Relaxed crystal structures

Sr2CaAlO4F (Fmmm), relaxed in r2SCAN:
{"group": "Fmmm", "cell": {"a": 9.25, "b": 9.504, "c": 10.973}, "sites": [["Sr", "8f", 0.25, 0.25, 0.25], ["Sr", "8h", 0, 0.1674, 0], ["Ca", "8g", 0.3316, 0, 0], ["Al", "8i", 0, 0, 0.2496], ["O", "16m", 0, 0.1404, 0.3543], ["O", "16n", 0.1475, 0, 0.1455], ["F", "8e", 0.25, 0.25, 0]]}

CaSi3F (P-3m1), relaxed in r2SCAN:
{"group": "P-3m1", "cell": {"a": 3.83, "c": 14.842}, "sites": [["Ca", "2d", "1/3", "2/3", 0.1068], ["F", "2d", "1/3", "2/3", 0.9466], ["Si", "2c", 0, 0, 0.255], ["Si", "2d", "1/3", "2/3", 0.3154], ["Si", "2d", "1/3", "2/3", 0.4737]]}

CaNbO2F (Ama2), relaxed in r2SCAN:
{"group": "Ama2", "cell": {"a": 5.756, "b": 17.723, "c": 5.08}, "sites": [["Ca", "4b", 0.25, 0.1702, 0.79], ["Ca", "4b", 0.25, 0.8336, 0.2078], ["Nb", "4a", 0, 0, 0.3426], ["Nb", "4b", 0.25, 0.9975, 0.8405], ["O", "4b", 0.25, 0.0713, 0.5125], ["O", "4b", 0.25, 0.9264, 0.5064], ["O", "8c", 0.5038, 0.9241, 0.0074], ["F", "8c", -0.0011, 0.2567, -0.0005]]}

CaNbO2F (Pbcm), relaxed in r2SCAN:
{"group": "Pbcm", "cell": {"a": 5.126, "b": 17.107, "c": 5.791}, "sites": [["Ca", "4d", 0.5352, 0.4262, 0.25], ["Ca", "4d", 0.9669, 0.0773, 0.25], ["Nb", "4c", 0.0958, 0.25, 0], ["Nb", "4d", 0.5941, 0.2474, 0.25], ["O", "4d", 0.2653, 0.3234, 0.25], ["O", "4d", 0.2602, 0.174, 0.25], ["O", "8e", 0.7606, 0.1717, 0.5039], ["F", "8e", 0.7509, 0.5087, -0.0013]]}

Ca2TaNbO4F2 (Pma2), relaxed in r2SCAN:
{"group": "Pma2", "cell": {"a": 5.781, "b": 17.145, "c": 5.112}, "sites": [["Ca", "2c", 0.25, 0.1759, 0.5352], ["Ca", "2c", 0.25, 0.8275, 0.9669], ["Ca", "2c", 0.25, 0.6765, 0.465], ["Ca", "2c", 0.25, 0.3272, 0.0329], ["Nb", "2a", 0, 0, 0.0956], ["Nb", "2c", 0.25, 0.9974, 0.594], ["Ta", "2b", 0, 0.5, 0.9039], ["Ta", "2c", 0.25, 0.4975, 0.4055], ["O", "2c", 0.25, 0.0733, 0.2649], ["O", "2c", 0.25, 0.9241, 0.2603], ["O", "4d", 0.5039, 0.9217, 0.7605], ["O", "2c", 0.25, 0.5738, 0.735], ["O", "2c", 0.25, 0.4237, 0.7388], ["O", "4d", 0.9959, 0.4214, 0.2395], ["F", "4d", 0.9988, 0.2584, 0.751], ["F", "4d", 0.5014, 0.7589, 0.249]]}

Ca3Ta2Nb2O8F2 (P21/m), relaxed in r2SCAN:
{"group": "P2_1/m", "cell": {"a": 5.082, "b": 5.803, "c": 29.067, "beta": 90.09}, "sites": [["Ca", "2e", 0.1928, 0.25, 0.0015], ["Ca", "2e", 0.7859, 0.25, 0.2062], ["Ca", "2e", 0.2153, 0.75, 0.2041], ["Ca", "2e", 0.3065, 0.75, 0.4983], ["Ca", "2e", 0.7144, 0.75, 0.2932], ["Ca", "2e", 0.2843, 0.25, 0.2954], ["Nb", "4f", 0.3447, -0.0001, 0.1022], ["Nb", "2e", 0.8418, 0.25, 0.101], ["Nb", "2e", 0.8423, 0.75, 0.104], ["Ta", "4f", 0.1548, 0.0001, 0.3975], ["Ta", "2e", 0.6577, 0.75, 0.3987], ["Ta", "2e", 0.6572, 0.25, 0.3958], ["O", "2e", 0.5132, 0.25, 0.1456], ["O", "2e", 0.5069, 0.25, 0.0573], ["O", "2e", 0.5154, 0.75, 0.0587], ["O", "2e", 0.5092, 0.75, 0.1471], ["O", "4f", 0.0083, 0.5044, 0.0565], ["O", "4f", 0.0094, 0.4962, 0.1486], ["O", "2e", 0.9866, 0.75, 0.3539], ["O", "2e", 0.9919, 0.75, 0.4426], ["O", "2e", 0.9845, 0.25, 0.4413], ["O", "2e", 0.9898, 0.25, 0.3524], ["O", "4f", 0.4916, 0.4954, 0.4435], ["O", "4f", 0.4904, 0.5041, 0.3509], ["F", "4f", 1.001, 0.9988, 0.255], ["F", "4f", 0.4989, 0.0014, 0.2444]]}

Ca2TaNbO4F2 (Pm), relaxed in r2SCAN:
{"group": "Pm", "cell": {"a": 5.115, "b": 5.767, "c": 17.307, "beta": 90.09}, "sites": [["Ca", "1a", 0.193, 0, 0.0025], ["Ca", "1b", 0.8037, 0.5, 0.9972], ["Ca", "1a", 0.7746, 0, 0.3465], ["Ca", "1b", 0.2215, 0.5, 0.343], ["Ca", "1b", 0.2229, 0.5, 0.6521], ["Ca", "1a", 0.7753, 0, 0.6559], ["Ca", "1a", 0.2597, 0, 0.4996], ["Ca", "1b", 0.7373, 0.5, 0.4991], ["Nb", "2c", 0.3429, 0.2502, 0.1715], ["Nb", "1a", 0.8403, 0, 0.1695], ["Nb", "1b", 0.8413, 0.5, 0.1745], ["Ta", "2c", 0.6537, 0.2499, 0.8278], ["Ta", "1b", 0.1562, 0.5, 0.8297], ["Ta", "1a", 0.1553, 0, 0.8248], ["O", "1a", 0.5106, 0, 0.2445], ["O", "1a", 0.5056, 0, 0.0961], ["O", "1b", 0.5145, 0.5, 0.0985], ["O", "1b", 0.509, 0.5, 0.247], ["O", "2c", 0.0069, 0.2544, 0.0947], ["O", "2c", 0.0082, 0.2463, 0.2492], ["O", "1b", 0.4863, 0.5, 0.7543], ["O", "1b", 0.4905, 0.5, 0.9035], ["O", "1a", 0.4826, 0, 0.9012], ["O", "1a", 0.4871, 0, 0.7519], ["O", "2c", 0.9901, 0.2454, 0.9049], ["O", "2c", 0.9888, 0.2539, 0.7497], ["F", "2c", -0.0007, 0.2514, 0.4237], ["F", "2c", 0.4983, 0.2499, 0.4178], ["F", "2c", -0.0023, 0.2485, 0.5751], ["F", "2c", 0.4988, 0.2501, 0.5809]]}

Ca2TaNbO4F2 (Pbcm), relaxed in r2SCAN:
{"group": "Pbcm", "cell": {"a": 5.114, "b": 17.135, "c": 5.784}, "sites": [["Ca", "4d", 0.5354, 0.4256, 0.25], ["Ca", "4d", 0.9662, 0.0767, 0.25], ["Ta", "4c", 0.0933, 0.25, 0], ["Nb", "4d", 0.5958, 0.2475, 0.25], ["O", "4d", 0.2603, 0.3235, 0.25], ["O", "4d", 0.2555, 0.1742, 0.25], ["O", "8e", 0.7651, 0.1714, 0.504], ["F", "8e", 0.7503, 0.5088, 0.999]]}

Ca2TaNbO4F2 (Ima2), relaxed in r2SCAN:
{"group": "Ima2", "cell": {"a": 5.784, "b": 17.136, "c": 5.114}, "sites": [["Ca", "4b", 0.25, 0.1755, 0.5354], ["Ca", "4b", 0.25, 0.8267, 0.9663], ["Ta", "4a", 0, 0, 0.093], ["Nb", "4b", 0.25, 0.9975, 0.5955], ["O", "4b", 0.25, 0.0735, 0.26], ["O", "4b", 0.25, 0.9243, 0.2551], ["O", "8c", 0.504, 0.9214, 0.7648], ["F", "8c", 0.9995, 0.2588, 0.7508]]}
